Relaxed structures from a DFT study of interstitial H near the interface of SiO2 on Si(001) under 1.5% biaxial compression

They can include metastable forms and reference structures, such as a clean host or a free molecule. Learned potentials proposed many of the starting structures, and made any amorphous part.

A periodic cell (H7O69Si133, net moment 1 μB), relaxed in r2SCAN:
209
Lattice="10.7253 0 0 0 10.7253 0 0.5164 0.1638 30.357" pbc="T T T"
O 2.758 8.054 0.124
O 8.169 2.65 0.22
Si 4.342 4.024 0.611
Si 1.613 6.97 0.6
Si 3.872 9.17 0.606
Si 1.254 1.283 0.71
Si 7.127 1.502 0.779
Si 9.278 3.714 0.815
Si 7.315 7.241 0.782
Si 8.982 8.943 0.783
Si 2.762 5.297 1.842
Si 2.785 0.035 1.963
Si 8.191 5.422 1.989
Si 0.087 8.068 1.991
Si 5.471 8.076 1.961
Si 5.58 2.708 2.068
Si 8.164 10.667 2.141
Si 10.741 2.568 2.191
Si 1.455 4.01 3.347
Si 4.136 6.638 3.282
Si 4.151 1.352 3.36
Si 6.874 4.081 3.428
Si 9.56 6.676 3.414
Si 1.437 9.419 3.367
Si 6.716 9.403 3.452
Si 9.471 1.24 3.566
Si 2.801 2.685 4.739
Si 2.8 8.016 4.679
Si 8.143 8.03 4.743
Si 5.432 0.029 4.821
Si 8.153 2.688 4.824
Si 0.154 5.339 4.787
Si 5.462 5.373 4.761
Si 0.144 10.671 4.862
Si 4.136 4.02 6.135
Si 1.488 6.705 6.131
Si 6.813 6.704 6.144
Si 4.097 9.357 6.13
Si 1.475 1.345 6.158
Si 6.796 1.358 6.184
Si 9.529 4.006 6.171
Si 9.478 9.341 6.171
Si 0.131 2.662 7.546
Si 5.462 2.698 7.537
Si 2.814 5.364 7.521
Si 8.162 5.353 7.509
Si 5.468 8.048 7.512
Si 10.843 8.013 7.515
Si 2.786 10.709 7.524
Si 8.157 10.723 7.529
Si 4.12 1.344 8.89
Si 9.5 1.329 8.928
Si 1.479 4.008 8.904
Si 6.829 4.023 8.908
Si 4.151 6.702 8.918
Si 9.51 6.678 8.896
Si 1.436 9.371 8.902
Si 6.8 9.393 8.903
Si 8.151 8.026 10.243
Si 2.813 2.677 10.302
Si 8.157 2.683 10.302
Si 10.851 5.332 10.264
Si 5.508 5.364 10.293
Si 2.791 8.048 10.281
Si 10.839 10.704 10.301
Si 5.462 10.758 10.263
Si 1.472 6.656 11.635
Si 4.124 9.429 11.634
Si 9.46 9.356 11.636
Si 1.469 1.326 11.667
Si 6.77 1.372 11.668
Si 4.179 4.018 11.672
Si 9.521 4.021 11.667
Si 6.856 6.697 11.669
Si 10.852 2.665 13.027
Si 2.861 5.369 13.033
Si 10.776 7.942 12.96
Si 5.493 8.096 12.957
Si 8.071 10.687 12.981
Si 5.496 2.73 13.13
Si 8.205 5.36 13.074
Si 2.808 10.739 13.076
Si 9.395 1.311 14.301
Si 1.394 9.27 14.261
Si 1.527 3.994 14.377
Si 4.213 6.793 14.371
Si 6.776 9.371 14.447
Si 4.148 1.373 14.509
Si 6.863 4.107 14.532
Si 9.522 6.683 14.513
Si 10.729 10.585 15.539
Si 2.75 8.043 15.69
Si 8.217 2.684 15.828
Si 10.959 5.32 15.783
Si 5.716 5.719 15.819
Si 8.157 8.08 15.835
Si 3.024 2.92 15.858
Si 5.462 10.719 15.866
O 1.127 0.854 16.211
Si 10.017 3.592 17.005
Si 4.204 4.527 16.971
Si 7.151 1.058 17.123
Si 1.821 6.435 17.105
Si 3.868 9.496 17.087
Si 9.321 9.609 17.105
Si 0.885 1.952 17.373
O 2.395 2.551 17.397
Si 6.815 7.05 17.464
O 3.052 5.49 17.66
O 8.269 10.745 17.721
H 2.988 10.426 17.848
O 5.028 3.747 18.179
H 9.749 3.953 18.409
O 9.913 8.86 18.442
O 1.163 7.078 18.455
Si 5.303 8.49 18.574
O 0.391 1.126 18.681
O 6.582 1.699 18.804
O 7.562 4.319 18.971
Si 6.26 3.389 19.105
O 9.48 6.316 19.173
Si 10.536 7.554 19.173
O 5.985 9.868 19.221
Si 7.905 5.915 19.297
O 4.8 7.622 19.87
Si 6.024 0.512 20.003
Si 10.92 1.287 20.265
O 4.663 1.151 20.586
O 5.817 3.436 20.64
O 9.375 1.41 20.748
O 0.878 2.673 20.671
O 10.922 8.009 20.681
O 7.582 6.126 20.89
O 0.797 10.659 20.93
O 7.04 0.477 21.223
O 3.276 3.256 21.318
Si 4.691 2.562 21.418
Si 4.513 7.687 21.458
Si 10.775 9.357 21.553
O 1.414 5.029 21.743
O 2.994 7.205 21.734
O 9.182 9.684 21.659
Si 8.551 0.444 21.75
Si 1.739 3.435 21.781
O 4.732 9.234 21.895
O 5.501 6.711 22.291
Si 6.973 6.055 22.394
Si 2.254 6.091 22.627
H 4.605 9.495 22.809
O 5.211 2.468 22.943
O 6.911 4.53 22.949
O 0.671 9.158 23.014
O 1.406 2.737 23.197
O 8.574 0.925 23.277
O 3.378 5.219 23.401
O 7.821 6.902 23.493
O 1.335 6.756 23.764
Si 6.127 3.453 23.871
H 1.738 3.115 24.02
Si 0.676 8.142 24.259
Si 7.954 1.141 24.75
O 7.111 2.518 24.732
O 9.922 7.812 24.753
O 5.21 4.253 24.928
Si 3.799 5.024 24.941
Si 8.493 7.123 24.954
O 7.009 10.599 25.149
O 1.507 8.832 25.433
O 2.63 4.089 25.566
O 8.621 5.694 25.717
O 3.924 6.451 25.666
O 9.18 1.311 25.782
O 7.687 8.147 25.913
O 5.213 8.749 26.026
Si 6.702 9.392 26.2
O 0.71 2.579 26.462
H 2.906 10.618 26.508
Si 4.379 7.551 26.764
Si 2.116 9.421 26.809
Si 9.938 2.149 26.935
Si 1.982 3.463 26.911
O 9.131 3.524 27.22
Si 8.819 5.115 27.223
O 3.075 8.246 27.411
O 3.069 2.512 27.621
O 5.173 4.111 27.707
O 6.843 9.992 27.698
O 0.929 9.796 27.831
O 1.62 4.68 27.898
O 10.042 5.934 27.922
O 5.264 6.78 27.878
O 5.348 1.41 28.012
O 7.469 5.349 28.063
O 10.065 1.171 28.216
Si 4.508 2.753 28.312
Si 5.904 5.389 28.412
Si 6.075 0.184 28.797
Si 0.553 5.434 28.852
Si 10.769 10.606 28.914
O 1.324 6.628 29.606
O 9.692 9.585 29.557
O 4.995 9.996 29.582
H 7.565 7.179 29.7
O 7.114 0.843 29.826
O 4.372 3.021 29.901
O 10.69 4.365 29.896
O 5.685 5.267 30.017
H 2.282 2.436 30.115
O 0.943 0.354 30.16

A periodic cell (H7O69Si133, net moment 1 μB), relaxed in r2SCAN:
209
Lattice="10.7253 0 0 0 10.7253 0 0.5164 0.1638 30.357" pbc="T T T"
O 2.78 8.064 0.142
O 8.191 2.665 0.231
Si 4.367 4.022 0.616
Si 1.632 6.981 0.606
Si 3.893 9.181 0.616
Si 1.277 1.299 0.712
Si 7.15 1.518 0.791
Si 9.305 3.729 0.813
Si 7.335 7.258 0.779
Si 9.004 8.959 0.778
Si 2.783 5.303 1.841
Si 2.805 0.05 1.968
Si 8.212 5.437 1.985
Si 0.106 8.082 1.994
Si 5.494 8.087 1.967
Si 5.604 2.721 2.082
Si 8.188 10.677 2.144
Si 0.037 2.581 2.194
Si 1.475 4.023 3.348
Si 4.155 6.647 3.28
Si 4.17 1.365 3.365
Si 6.897 4.1 3.43
Si 9.578 6.691 3.413
Si 1.454 9.434 3.366
Si 6.736 9.416 3.454
Si 9.493 1.251 3.566
Si 2.818 2.697 4.74
Si 2.818 8.027 4.67
Si 8.161 8.042 4.741
Si 5.45 0.04 4.82
Si 8.173 2.7 4.816
Si 0.171 5.351 4.782
Si 5.481 5.387 4.761
Si 0.162 10.682 4.863
Si 4.154 4.034 6.134
Si 1.506 6.718 6.123
Si 6.831 6.718 6.144
Si 4.113 9.367 6.124
Si 1.492 1.356 6.158
Si 6.815 1.373 6.178
Si 9.545 4.016 6.165
Si 9.494 9.352 6.17
Si 0.144 2.674 7.544
Si 5.482 2.709 7.535
Si 2.827 5.379 7.518
Si 8.179 5.36 7.507
Si 0.135 8.022 7.512
Si 5.48 8.061 7.513
Si 2.802 10.716 7.52
Si 8.17 10.735 7.526
Si 9.511 1.34 8.921
Si 4.14 1.351 8.878
Si 1.491 4.023 8.893
Si 6.845 4.033 8.907
Si 4.161 6.716 8.914
Si 9.529 6.683 8.886
Si 1.452 9.381 8.896
Si 6.811 9.407 8.895
Si 8.165 8.031 10.22
Si 2.829 2.688 10.274
Si 8.168 2.688 10.3
Si 10.867 5.341 10.261
Si 5.514 5.372 10.282
Si 2.802 8.059 10.28
Si 10.852 10.714 10.286
Si 5.47 10.768 10.261
Si 1.491 1.339 11.638
Si 1.483 6.666 11.639
Si 6.863 6.713 11.65
Si 4.132 9.443 11.64
Si 9.473 9.355 11.612
Si 6.776 1.377 11.672
Si 4.182 4.024 11.659
Si 9.538 4.024 11.665
Si 5.505 8.101 12.95
Si 10.892 2.669 13.01
Si 2.868 5.367 13.034
Si 8.201 5.37 13.046
Si 10.788 7.962 12.954
Si 8.088 10.677 12.956
Si 5.478 2.73 13.124
Si 2.811 10.764 13.071
Si 9.447 1.295 14.237
Si 1.405 9.297 14.255
Si 1.546 3.992 14.39
Si 4.229 6.788 14.355
Si 6.783 9.38 14.421
Si 4.136 1.38 14.527
Si 6.866 4.101 14.485
Si 9.514 6.693 14.472
Si 10.731 10.586 15.554
Si 8.231 2.639 15.708
Si 10.932 5.324 15.748
Si 2.773 8.066 15.659
Si 5.704 5.682 15.812
Si 8.147 8.068 15.814
Si 3.01 2.915 15.926
Si 5.483 10.731 15.853
O 1.082 0.866 16.278
Si 9.948 3.608 16.952
Si 4.179 4.553 17.032
Si 1.773 6.484 17.044
Si 7.133 1.133 17.121
Si 3.907 9.493 17.081
Si 9.284 9.607 17.095
Si 0.811 1.983 17.423
O 2.328 2.575 17.443
Si 6.818 7.027 17.449
O 2.988 5.537 17.589
O 8.222 10.741 17.629
H 2.994 10.427 17.793
O 4.943 3.96 18.336
H 9.567 3.981 18.321
O 1.115 7.14 18.377
O 9.85 8.874 18.447
O 6.625 1.927 18.453
Si 5.269 8.401 18.587
O 10.986 1.209 18.733
Si 6.213 3.347 19.104
O 7.478 4.364 19.118
O 9.465 6.308 19.137
Si 10.499 7.561 19.151
Si 7.886 5.93 19.325
O 5.871 9.689 19.441
O 4.676 7.372 19.735
Si 10.705 1.233 20.321
O 5.744 3.121 20.616
O 9.125 1.173 20.721
O 10.923 7.968 20.655
O 4.507 0.826 20.931
O 0.601 2.601 20.876
O 7.615 6.255 20.908
Si 5.495 10.278 20.909
O 0.673 10.619 20.919
O 3.167 3.02 21.27
Si 4.453 7.539 21.339
Si 4.609 2.353 21.462
Si 10.759 9.283 21.577
O 6.856 10.763 21.611
O 2.941 7.127 21.711
O 4.736 9.092 21.712
Si 8.425 0.222 21.845
Si 1.677 3.304 21.838
O 1.423 4.915 21.767
O 9.163 9.508 21.782
O 5.441 6.609 22.21
Si 6.939 6.031 22.369
Si 2.246 6 22.632
O 6.908 4.475 22.829
O 5.12 2.477 22.999
O 0.761 9.081 22.99
O 8.636 0.844 23.314
O 1.436 2.683 23.309
O 3.401 5.168 23.404
O 7.695 6.848 23.547
H 6.22 8.925 23.616
Si 6.134 3.446 23.82
O 1.334 6.666 23.778
H 1.889 3.056 24.072
Si 0.672 8.065 24.233
O 9.878 7.769 24.618
O 7.152 2.526 24.66
Si 7.993 1.152 24.757
O 5.306 4.313 24.91
Si 3.867 5.031 24.936
Si 8.463 7.11 24.946
O 7.042 10.649 25.241
O 1.418 8.724 25.479
O 2.733 4.081 25.607
O 3.97 6.47 25.645
O 8.633 5.699 25.737
O 9.216 1.361 25.789
O 7.729 8.162 25.936
O 5.247 8.769 26.099
Si 6.739 9.402 26.235
H 2.874 10.565 26.396
O 0.747 2.618 26.481
Si 4.399 7.553 26.77
Si 2.101 9.382 26.781
Si 9.975 2.18 26.944
Si 2.031 3.481 26.93
Si 8.838 5.131 27.24
O 9.162 3.544 27.26
O 3.08 8.234 27.406
O 3.084 2.509 27.67
O 5.208 4.094 27.723
O 0.966 9.808 27.848
O 6.898 9.975 27.751
O 1.663 4.707 27.908
O 10.064 5.953 27.938
O 5.256 6.763 27.897
O 5.375 1.397 28.019
O 7.491 5.366 28.088
O 10.104 1.193 28.222
Si 4.538 2.74 28.326
Si 5.922 5.386 28.419
Si 6.107 0.181 28.81
Si 0.581 5.449 28.852
Si 10.801 10.623 28.912
O 1.339 6.646 29.62
O 9.718 9.607 29.561
O 5.017 10.005 29.602
H 7.576 7.196 29.7
O 7.127 0.857 29.851
O 4.416 3.002 29.921
O 10.726 4.377 29.904
O 5.707 5.266 30.03
H 2.307 2.459 30.126
O 0.964 0.367 30.174

A periodic cell (H7O69Si133, charge -1), relaxed in r2SCAN:
209
Lattice="10.7253 0 0 0 10.7253 0 0.5164 0.1638 30.357" pbc="T T T"
O 8.207 2.651 0.22
O 2.806 8.049 0.151
Si 4.371 4.002 0.609
Si 1.66 6.962 0.605
Si 3.924 9.169 0.6
Si 1.284 1.269 0.685
Si 7.166 1.493 0.756
Si 9.323 3.705 0.815
Si 7.349 7.24 0.77
Si 9.024 8.936 0.764
Si 2.796 5.284 1.845
Si 2.82 0.037 1.948
Si 8.223 5.419 1.976
Si 0.122 8.064 1.985
Si 5.511 8.072 1.963
Si 5.619 2.697 2.061
Si 8.2 10.659 2.125
Si 0.048 2.546 2.188
Si 1.477 4.005 3.341
Si 4.165 6.635 3.275
Si 4.177 1.356 3.35
Si 6.901 4.084 3.415
Si 9.584 6.679 3.404
Si 1.465 9.426 3.353
Si 6.748 9.407 3.444
Si 9.495 1.231 3.56
Si 2.826 2.688 4.732
Si 2.825 8.02 4.661
Si 8.169 8.034 4.734
Si 5.456 0.034 4.806
Si 8.178 2.69 4.805
Si 0.174 5.339 4.774
Si 5.49 5.375 4.753
Si 0.169 10.669 4.855
Si 1.493 1.352 6.15
Si 4.157 4.029 6.129
Si 1.507 6.713 6.112
Si 6.833 6.713 6.137
Si 4.116 9.365 6.112
Si 6.816 1.37 6.167
Si 9.545 4.011 6.156
Si 9.498 9.346 6.166
Si 0.144 2.674 7.537
Si 5.486 2.706 7.529
Si 2.827 5.379 7.511
Si 8.18 5.357 7.501
Si 0.138 8.017 7.508
Si 5.48 8.062 7.503
Si 2.804 10.714 7.511
Si 8.171 10.736 7.518
Si 9.506 1.346 8.915
Si 4.138 1.353 8.87
Si 1.486 4.03 8.888
Si 6.842 4.037 8.903
Si 4.155 6.726 8.906
Si 9.526 6.682 8.881
Si 1.452 9.382 8.889
Si 6.807 9.412 8.887
Si 8.16 8.036 10.209
Si 2.83 2.697 10.262
Si 8.166 2.696 10.3
Si 10.862 5.347 10.265
Si 5.509 5.388 10.271
Si 2.794 8.065 10.284
Si 10.851 10.721 10.274
Si 5.463 10.771 10.259
Si 1.49 1.35 11.623
Si 4.169 4.052 11.645
Si 6.854 6.728 11.644
Si 4.125 9.449 11.645
Si 9.467 9.364 11.595
Si 6.761 1.392 11.667
Si 9.529 4.037 11.674
Si 1.468 6.681 11.65
Si 8.079 10.681 12.932
Si 10.9 2.679 13.001
Si 2.858 5.382 13.04
Si 8.187 5.393 13.05
Si 10.764 7.982 12.961
Si 5.496 8.106 12.96
Si 5.467 2.771 13.106
Si 2.8 10.781 13.067
Si 9.446 1.296 14.2
Si 1.388 9.318 14.256
Si 1.537 4.005 14.4
Si 4.225 6.79 14.373
Si 6.789 9.392 14.414
Si 4.12 1.432 14.499
Si 6.846 4.133 14.491
Si 9.482 6.722 14.49
Si 2.764 8.09 15.649
Si 10.7 10.602 15.559
Si 8.251 2.663 15.65
Si 10.913 5.345 15.742
Si 5.504 10.808 15.782
Si 5.688 5.697 15.864
Si 8.097 8.073 15.86
Si 3 2.935 15.954
O 1.009 0.933 16.265
Si 9.907 3.647 16.962
Si 1.745 6.515 17.043
Si 3.894 9.619 16.964
Si 7.141 1.203 17.08
Si 4.16 4.567 17.097
Si 9.248 9.63 17.111
Si 0.768 2.015 17.452
O 2.294 2.588 17.452
Si 6.756 7.061 17.526
O 2.935 5.542 17.584
H 2.962 10.563 17.636
O 8.198 10.791 17.611
H 9.388 4.038 18.28
O 1.039 7.162 18.344
O 6.649 2.074 18.35
O 4.891 4.023 18.439
Si 5.151 8.515 18.507
O 9.811 8.913 18.469
O 10.976 1.214 18.754
O 9.389 6.34 19.119
Si 6.177 3.385 19.18
Si 10.439 7.572 19.159
O 7.39 4.451 19.313
O 5.794 9.72 19.439
Si 7.817 6.023 19.508
O 4.254 7.569 19.487
Si 10.69 1.193 20.349
O 5.721 2.869 20.614
O 9.103 1.112 20.709
O 10.907 7.95 20.65
O 0.577 2.55 20.935
O 0.666 10.578 20.931
O 7.687 6.477 21.041
Si 5.489 10.121 20.995
Si 4.381 7.349 21.105
O 4.453 0.627 21.178
O 3.157 2.878 21.302
O 5.351 6.133 21.417
Si 4.595 2.206 21.549
Si 10.757 9.241 21.605
O 6.86 10.655 21.64
O 2.882 7.088 21.67
O 4.906 8.791 21.703
O 1.461 4.83 21.831
O 9.174 9.479 21.832
Si 8.418 0.177 21.86
Si 1.687 3.22 21.889
Si 6.774 6.185 22.481
Si 2.272 5.966 22.644
O 6.838 4.551 22.866
O 0.756 9.028 23.013
O 5.12 2.46 23.059
O 8.636 0.858 23.303
O 1.456 2.6 23.363
O 3.469 5.197 23.42
O 8.131 6.743 23.439
H 5.899 6.91 23.465
Si 6.135 3.485 23.829
O 1.365 6.631 23.801
H 1.901 3.005 24.115
Si 0.764 8.047 24.288
Si 7.975 1.159 24.739
O 7.169 2.547 24.658
Si 8.594 7.081 24.914
O 10.048 7.788 24.917
O 5.289 4.257 24.988
Si 3.879 5.015 24.958
O 7.021 10.636 25.185
O 1.657 8.769 25.412
O 2.707 4.062 25.584
O 3.93 6.421 25.735
O 9.187 1.341 25.801
O 8.675 5.693 25.791
O 7.724 8.137 25.823
O 5.253 8.74 26.067
Si 6.753 9.368 26.162
O 0.754 2.569 26.48
H 2.956 10.611 26.526
Si 4.426 7.539 26.784
Si 2.189 9.393 26.795
Si 9.975 2.152 26.939
Si 2.029 3.453 26.909
O 9.2 3.526 27.3
Si 8.861 5.114 27.27
O 3.141 8.248 27.469
O 3.097 2.498 27.659
O 5.216 4.09 27.745
O 6.907 9.952 27.693
O 0.971 9.764 27.802
O 1.658 4.671 27.901
O 5.315 6.768 27.91
O 5.389 1.386 28.018
O 10.065 5.938 28.011
O 7.517 5.317 28.14
O 10.114 1.155 28.217
Si 4.547 2.728 28.318
Si 5.945 5.376 28.429
Si 6.137 10.878 28.766
Si 0.607 5.42 28.865
Si 10.824 10.582 28.878
O 9.746 9.57 29.549
O 1.385 6.615 29.621
O 5.059 9.982 29.59
H 7.58 7.185 29.694
O 7.165 0.825 29.814
O 4.415 2.982 29.92
O 10.787 4.351 29.944
O 5.704 5.261 30.043
O 1 0.323 30.14
H 2.303 2.443 30.109

A periodic cell (H7O69Si133, charge -1), relaxed in r2SCAN:
209
Lattice="10.7253 0 0 0 10.7253 0 0.5164 0.1638 30.357" pbc="T T T"
O 8.224 2.682 0.249
O 2.797 8.081 0.159
Si 4.366 4.057 0.602
Si 1.649 6.996 0.61
Si 3.909 9.2 0.621
Si 1.272 1.284 0.717
Si 7.163 1.546 0.787
Si 9.343 3.734 0.837
Si 7.345 7.254 0.774
Si 9.013 8.956 0.768
Si 2.793 5.321 1.853
Si 2.812 0.054 1.979
Si 8.227 5.443 1.989
Si 0.112 8.09 1.997
Si 5.508 8.092 1.965
Si 5.607 2.745 2.069
Si 8.195 10.684 2.13
Si 0.058 2.575 2.218
Si 4.167 6.658 3.286
Si 4.183 1.379 3.359
Si 1.49 4.031 3.356
Si 6.904 4.107 3.429
Si 9.589 6.697 3.417
Si 1.461 9.438 3.373
Si 6.751 9.423 3.448
Si 9.498 1.245 3.57
Si 2.832 2.703 4.743
Si 2.826 8.033 4.676
Si 8.171 8.048 4.742
Si 5.46 0.046 4.813
Si 8.178 2.701 4.814
Si 0.179 5.353 4.787
Si 5.491 5.393 4.763
Si 0.167 10.681 4.87
Si 4.165 4.038 6.137
Si 1.513 6.721 6.127
Si 6.839 6.724 6.145
Si 4.122 9.374 6.123
Si 1.499 1.36 6.157
Si 6.822 1.374 6.177
Si 9.551 4.017 6.164
Si 9.501 9.352 6.176
Si 0.149 2.675 7.544
Si 5.488 2.709 7.536
Si 2.833 5.379 7.52
Si 8.184 5.361 7.506
Si 0.14 8.021 7.517
Si 5.486 8.064 7.513
Si 2.808 10.719 7.52
Si 8.174 10.736 7.528
Si 9.516 1.339 8.922
Si 4.145 1.352 8.88
Si 1.496 4.023 8.895
Si 6.85 4.033 8.905
Si 4.167 6.717 8.914
Si 9.532 6.682 8.888
Si 1.458 9.381 8.895
Si 6.817 9.408 8.898
Si 8.168 8.03 10.224
Si 2.833 2.687 10.277
Si 8.172 2.688 10.298
Si 10.868 5.337 10.261
Si 5.517 5.37 10.281
Si 2.803 8.057 10.28
Si 10.856 10.711 10.287
Si 5.474 10.767 10.262
Si 1.493 1.336 11.639
Si 1.483 6.662 11.638
Si 4.134 9.44 11.637
Si 9.479 9.351 11.617
Si 6.78 1.377 11.671
Si 4.187 4.023 11.662
Si 9.54 4.021 11.666
Si 6.864 6.708 11.65
Si 5.5 8.093 12.946
Si 10.892 2.665 13.01
Si 2.864 5.362 13.033
Si 8.201 5.363 13.048
Si 10.789 7.952 12.96
Si 8.094 10.679 12.954
Si 5.484 2.727 13.126
Si 2.811 10.757 13.069
Si 9.449 1.295 14.244
Si 1.408 9.289 14.257
Si 1.542 3.985 14.391
Si 4.217 6.786 14.352
Si 6.786 9.373 14.405
Si 4.138 1.373 14.522
Si 6.869 4.097 14.493
Si 9.514 6.679 14.479
Si 10.73 10.575 15.554
Si 8.239 2.638 15.722
Si 2.771 8.062 15.672
Si 10.93 5.306 15.761
Si 5.689 5.68 15.802
Si 8.137 8.061 15.803
Si 5.483 10.715 15.837
Si 3.006 2.902 15.921
O 1.088 0.839 16.286
Si 9.97 3.577 16.975
Si 4.169 4.543 17.025
Si 7.129 1.113 17.105
Si 1.763 6.479 17.057
Si 3.913 9.494 17.088
Si 9.282 9.59 17.088
Si 0.828 1.942 17.449
O 2.34 2.551 17.438
Si 6.791 7.033 17.425
O 2.981 5.527 17.585
O 8.224 10.73 17.612
H 2.995 10.447 17.767
O 4.929 3.934 18.317
H 9.622 3.962 18.349
O 6.593 1.893 18.426
O 1.105 7.128 18.388
O 9.851 8.858 18.431
Si 5.265 8.415 18.614
O 11.026 1.16 18.759
O 7.492 4.33 18.97
Si 6.219 3.33 19.065
O 9.444 6.298 19.095
Si 7.864 5.899 19.245
Si 10.481 7.547 19.161
O 5.891 9.701 19.442
O 4.647 7.412 19.757
Si 10.746 1.21 20.36
O 5.8 3.134 20.589
O 9.161 1.208 20.741
O 10.886 7.954 20.662
O 7.486 6.196 20.778
O 4.514 0.86 20.875
O 0.677 2.582 20.857
Si 5.508 10.315 20.908
O 0.669 10.583 20.978
O 3.222 3.075 21.22
Si 4.647 2.378 21.434
Si 4.451 7.587 21.376
O 6.857 0.118 21.594
Si 10.709 9.249 21.624
O 1.458 4.938 21.725
O 2.935 7.183 21.741
O 4.754 9.143 21.726
O 9.112 9.52 21.724
Si 8.429 0.251 21.85
Si 1.735 3.334 21.811
O 5.452 6.673 22.228
Si 6.958 6.076 22.326
Si 2.237 6.029 22.639
O 6.854 4.526 22.816
O 5.154 2.47 22.965
O 0.632 9.014 23.058
O 8.659 0.838 23.328
O 1.517 2.703 23.279
O 7.916 6.898 23.289
O 3.408 5.191 23.386
Si 6.131 3.473 23.805
O 1.305 6.633 23.783
H 1.907 3.12 24.055
Si 0.497 7.952 24.29
O 7.194 2.58 24.615
O 9.756 7.586 24.651
Si 7.984 1.183 24.755
O 5.245 4.237 24.918
Si 3.857 5.041 24.924
Si 8.189 7.008 24.976
H 6.753 6.574 25.24
O 6.976 10.733 25.229
O 1.28 8.611 25.537
O 2.688 4.115 25.585
O 3.972 6.469 25.645
O 9.186 1.387 25.816
O 8.782 5.614 25.763
O 7.953 8.382 25.976
O 5.341 8.766 26.052
Si 6.813 9.451 26.229
H 2.759 10.541 26.212
O 0.726 2.627 26.472
Si 4.463 7.579 26.716
Si 2.071 9.348 26.717
Si 1.998 3.509 26.906
Si 9.967 2.181 26.971
Si 8.855 5.119 27.264
O 3.147 8.293 27.338
O 9.183 3.524 27.398
O 3.054 2.547 27.663
O 5.17 4.139 27.728
O 6.885 10.05 27.754
O 1.632 4.729 27.895
O 5.257 6.805 27.908
O 1.053 9.806 27.898
O 5.342 1.448 28.045
O 7.483 5.362 28.094
O 10.016 5.952 28.078
O 10.138 1.164 28.227
Si 4.501 2.789 28.323
Si 5.92 5.422 28.4
Si 6.096 0.233 28.807
Si 0.588 5.455 28.882
Si 10.829 10.598 28.913
O 1.374 6.655 29.629
O 9.738 9.576 29.552
O 5.026 10.053 29.63
H 7.588 7.183 29.699
O 7.122 0.908 29.852
O 4.371 3.05 29.925
O 10.833 4.375 29.987
O 5.701 5.298 30.024
H 2.298 2.421 30.109
O 0.93 0.343 30.23
